Relaxed structures from a DFT study of gaseous LaHCl2; name: dichlorohydridolanthanum

They can include metastable forms and fragments. An ion may have rearranged or come apart. Learned potentials proposed many of the starting structures.

The neutral form of LaHCl2 (2 Cl, 1 H and 1 La atoms, singlet), relaxed in ωB97X-D3(BJ):
4
pbc="F F F"
La -0.289 -0.056 -0.257
H 1.024 -1.264 -1.404
Cl 0.296 2.47 -0.313
Cl -1.031 -1.15 1.975

The cation of LaHCl2 (2 Cl, 1 H and 1 La atoms, charge +1, doublet), relaxed in ωB97X-D3(BJ):
4
pbc="F F F"
La -0.959 0.289 -0.183
H 0.984 -1.433 -1.56
Cl 0.577 2.245 -0.106
Cl -0.602 -1.101 1.849

The anion of LaHCl2 (2 Cl, 1 H and 1 La atoms, charge -1, doublet), relaxed in ωB97X-D3(BJ):
4
pbc="F F F"
La -0.376 -0.065 -0.331
H 1.118 -1.276 -1.394
Cl 0.308 2.522 -0.279
Cl -1.051 -1.181 2.005

The neutral form of LaHCl (1 Cl, 1 H and 1 La atoms, doublet), relaxed in ωB97X-D3(BJ):
3
pbc="F F F"
La 0.098 0.779 0.389
H 1.771 -0.496 0.484
Cl -1.869 -0.283 -0.873

The cation of LaHCl (1 Cl, 1 H and 1 La atoms, charge +1, singlet), relaxed in ωB97X-D3(BJ):
3
pbc="F F F"
La 0.137 0.809 0.419
H 1.609 -0.583 0.4
Cl -1.746 -0.226 -0.819

The anion of LaHCl (1 Cl, 1 H and 1 La atoms, charge -1, singlet), relaxed in ωB97X-D3(BJ):
3
pbc="F F F"
La 0.021 0.762 0.365
H 1.903 -0.302 0.576
Cl -1.924 -0.46 -0.94
